Relaxed point defects in MnLi2O3 (C2/m)

Each is one defect in a periodic cell, named by the atoms that it adds and removes. Nearby atoms may have rearranged, and its site needn't be the most stable one. Unless it was free, the lattice is the bulk crystal's, which may come from another functional.

One O vacancy (Li32Mn16O47), relaxed in r2SCAN+rVV10:
95
Lattice="4.8928 8.4604 -0.0034 0 16.9208 0 -3.3031 0 9.3849" pbc="T T T"
Mn 2.427 5.644 0.022
Li 2.447 8.464 0.001
Mn 2.459 11.295 0.023
Mn 2.429 14.128 0.012
Mn 4.884 15.533 0.011
Li 2.436 16.943 0.011
O 0.848 5.735 1.069
O 3.304 6.964 1.064
O 0.698 8.472 1.082
O 3.346 10.028 1.1
O 0.871 11.202 1.066
O 3.16 12.713 1.087
O 0.863 14.209 1.067
O 3.307 15.433 1.063
O 0.705 16.947 1.096
O 3.298 18.437 1.073
O 3.088 21.156 1.113
Li -0.826 5.605 2.346
Li 1.616 7.138 2.345
Li 4.063 8.491 2.343
Li 1.599 9.83 2.348
Li 1.582 12.728 2.334
Li -0.809 14.074 2.339
Li 1.609 15.557 2.339
Li 4.068 16.934 2.337
Li 4.048 19.799 2.34
Li 1.692 18.152 2.395
Li 3.874 11.37 2.463
Li 1.707 21.314 2.461
O 0.096 4.235 3.607
O -0.084 6.961 3.648
O 2.536 8.475 3.633
O -0.082 9.982 3.648
O 0.084 12.703 3.636
O 2.361 14.206 3.648
O 2.542 16.922 3.629
O -0.087 18.451 3.629
O 2.35 19.643 3.614
O 2.365 22.681 3.648
O 2.354 11.195 3.656
O -0.082 15.424 3.651
Mn 0.786 5.657 4.702
Li 0.787 8.47 4.706
Mn 3.233 9.883 4.706
Mn 0.782 11.289 4.705
Li -1.652 12.702 4.713
Li 3.228 12.707 4.719
Mn 0.787 14.116 4.703
Mn -1.655 15.521 4.704
Mn 3.235 15.513 4.698
Li 0.788 16.927 4.705
Mn 3.237 18.343 4.695
Mn 0.79 19.745 4.688
O -0.781 2.732 5.75
O 1.663 18.437 5.736
O -0.786 5.745 5.754
O 1.661 6.953 5.75
O -0.963 8.472 5.765
O 1.661 9.982 5.757
O -0.79 11.189 5.755
O 1.482 12.702 5.775
O -0.787 14.214 5.757
O 1.663 15.422 5.754
O -0.959 16.933 5.771
O 1.49 21.16 5.754
Li -2.481 5.605 7.048
Li -0.045 12.704 7.047
Li -0.036 7.091 7.063
Li -2.473 8.463 7.055
Li 2.4 8.465 7.056
Li -0.037 9.809 7.064
Li -2.483 11.325 7.066
Li 2.404 11.336 7.059
Li -0.041 15.581 7.05
Li -0.024 18.3 7.054
Li -0.019 21.139 7.064
Li 2.409 22.511 7.05
O -1.599 4.236 8.346
O -1.744 6.952 8.345
O 0.843 8.378 8.264
O -1.549 12.707 8.33
O 0.697 14.236 8.33
O -1.745 15.421 8.339
O 0.894 16.939 8.32
O -1.734 18.44 8.34
O 0.819 19.642 8.277
O -1.692 9.969 8.359
O 0.739 11.229 8.365
O 0.702 22.632 8.357
Li 1.529 12.799 9.288
Mn 1.589 9.874 9.371
Li -3.301 12.693 9.383
Mn 1.591 18.368 9.373
Mn -0.85 19.739 9.368
Mn 1.562 23.986 9.372
